Computed properties of CsAsI4 (Cmmm)

This crystal was built from CsScI4 (Cmmm; itself a randomly generated crystal) by replacing Sc by As.

Structure relaxed by r2SCAN in the program VASP. Also run on that structure: TPSS (VASP). Relaxed separately: PBEsol (VASP) and the machine-learned potential PET-MAD-S 1.6.

Computing times, on virtual CPUs of a shared Intel Xeon server
Method | k-points | One run
r2SCAN (VASP) | 3×3×6 | 3.1 min on 1 CPU
PBEsol (VASP) | 3×3×6 | 81 s on 1 CPU
TPSS (VASP) | 3×3×6 | 3.4 min on 1 CPU
PET-MAD-S 1.6 | n/a | under 1 s on 1 CPU
One run is the wall time to compute the 6-atom cell from scratch, at fixed geometry with those k-points, plus any analysis of its bands, orbitals and charges, which differs between methods.

A machine-learned potential finds that this structure, once disturbed, distorts and gains at least 91 meV per atom. Spin-orbit coupling is left out of the properties listed below, though the crystal holds I. The formation energy's elemental references include the I2 molecule.

The crystal is orthorhombic (Cmmm). Its primitive cell in JSON:
{"lattice_angstrom": [[5.8486, -5.8984, 0.0], [5.8486, 5.8984, 0.0], [0.0, 0.0, 4.3794]], "species": ["As", "I", "I", "I", "I", "Cs"], "fractional": [[0.5, 0.5, 0.0], [0.2572, 0.2572, 0.0], [0.6653, 0.3347, 0.5], [0.3347, 0.6653, 0.5], [0.7428, 0.7428, 0.0], [0.0, 0.0, 0.5]]}

As has 6 I at 2.84 to 2.93 Å.

Property | Method and value
Band gap (eV) | r2SCAN gives 1.19, PBEsol gives 1.00, TPSS gives 1.08
Formation energy (eV/atom) | r2SCAN gives −0.763, PBEsol gives −0.737, PET-MAD-S 1.6 gives −0.780
Volume per atom (Å³) | r2SCAN gives 50.36, PBEsol gives 48.31, PET-MAD-S 1.6 gives 50.39

In r2SCAN the gap is nearly direct; the valence edge is mainly I p; the conduction edge is mainly As p and I p.

At 0 K, PET-MAD-S 1.6 finds it unstable, with imaginary vibration at the zone centre (down to 72i cm⁻¹).